Relaxed point defects in Ta2Ni2Mg2O9 (P-3c1)

Each is one defect in a periodic cell, named by the atoms that it adds and removes. Nearby atoms may have rearranged, and its site needn't be the most stable one. Unless it was free, the lattice is the bulk crystal's, which may come from another functional.

One O vacancy (Mg16Ni16O71Ta16), relaxed in r2SCANh:
119
Lattice="-10.2571 0 0 5.1285 -8.8829 0 0 0 13.9088" pbc="T T T"
Ni -2.57 -1.492 0.141
Ni -0.023 -5.935 0.165
Ni -7.678 -1.478 0.152
Ni -5.078 -6.086 0.283
O 3.437 -8.762 1.145
O 0.758 -1.513 1.138
O -1.725 -8.764 1.195
O 0.962 -7.456 1.171
O -1.828 -6.006 1.199
O 3.324 -5.996 1.179
O -4.29 -4.347 1.186
O 0.847 -4.322 1.169
O -6.735 -3.009 1.166
O -1.604 -3.014 1.168
O -4.367 -1.55 1.165
Ta -7.688 -4.443 1.962
Ta -2.575 -4.437 1.971
Ta -5.123 -0.008 1.965
Ta -0.011 -0.015 1.957
Mg 2.562 -7.387 2.649
Mg -5.127 -2.957 2.649
Mg 0.002 -2.975 2.643
Mg -2.503 -7.38 2.705
O -3.642 -8.848 3.427
O -5.847 -7.582 3.442
O -0.722 -1.254 3.437
O -0.704 -7.593 3.484
O -3.298 -5.718 3.487
O 1.829 -5.709 3.476
O -6.215 -4.429 3.471
O -1.084 -4.438 3.479
O -3.299 -3.157 3.474
O -8.431 -3.148 3.466
O -5.857 -1.272 3.475
O -3.635 -0.001 3.467
Mg -5.127 -5.898 4.291
Mg 0.014 -5.908 4.308
Mg -7.687 -1.465 4.279
Mg -2.557 -1.476 4.293
Ta 0.014 -8.875 4.981
Ta -5.117 -8.847 4.968
Ta -7.688 -4.426 4.976
Ta -2.555 -4.434 4.984
O -9.295 -1.405 5.749
O -4.358 -7.321 5.774
O 0.771 -7.332 5.784
O -6.727 -5.858 5.774
O -1.599 -5.863 5.785
O -4.274 -4.543 5.781
O 0.853 -4.546 5.779
O -6.93 -2.882 5.774
O -1.792 -2.88 5.769
O -4.156 -1.423 5.779
O -6.838 -0.1 5.769
O -1.7 -0.099 5.759
Ni -2.552 -7.393 6.798
Ni 2.571 -7.391 6.788
Ni -5.125 -2.952 6.79
Ni 0.007 -2.949 6.782
Ni -5.123 -5.907 7.123
Ni 0.005 -5.916 7.126
Ni -7.688 -1.469 7.11
Ni -2.558 -1.473 7.117
O -3.412 -8.762 8.119
O 1.721 -8.763 8.116
O -0.953 -7.452 8.127
O 4.176 -7.447 8.115
O -3.319 -5.982 8.127
O 1.809 -5.982 8.12
O -5.977 -4.319 8.122
O -0.849 -4.319 8.119
O -3.518 -3.011 8.123
O 1.608 -3.005 8.11
O -5.887 -1.537 8.114
O -0.754 -1.535 8.113
Ta -5.128 -8.874 8.926
Ta -7.696 -4.432 8.926
Ta -2.56 -4.434 8.935
Ta -5.121 -0.003 8.93
Mg -2.566 -7.4 9.617
Mg 2.564 -7.397 9.61
Mg -5.13 -2.966 9.615
Mg -0.004 -2.957 9.61
O -1.48 -8.882 10.432
O -4.398 -7.6 10.436
O 0.74 -7.604 10.427
O -1.825 -5.725 10.436
O 3.3 -5.719 10.428
O -4.045 -4.453 10.438
O 1.08 -4.44 10.418
O -6.963 -3.155 10.417
O -1.827 -3.169 10.43
O -9.515 -1.277 10.425
O -4.392 -1.282 10.419
O -1.482 -0.005 10.421
Mg -2.575 -1.49 11.244
Mg -5.145 -5.921 11.297
Mg 0.002 -5.922 11.257
Mg -7.691 -1.481 11.25
Ta -0.012 -8.87 11.941
Ta -2.581 -4.473 11.946
Ta -7.692 -4.44 11.933
Ta -0.005 -0.008 11.93
O -5.899 -7.356 12.744
O -0.74 -7.343 12.747
O 1.599 -5.866 12.74
O -0.858 -4.563 12.745
O -5.99 -4.543 12.713
O -8.457 -2.891 12.731
O -3.328 -2.912 12.737
O -6.088 -1.432 12.739
O -0.966 -1.442 12.725
O -3.412 -0.122 12.732
O -3.531 -5.883 12.768
O -8.563 -0.121 12.757
Ni 2.55 -7.395 13.726
Ni -5.133 -2.993 13.732
Ni -0.003 -2.969 13.723
Ni -2.709 -7.422 13.868
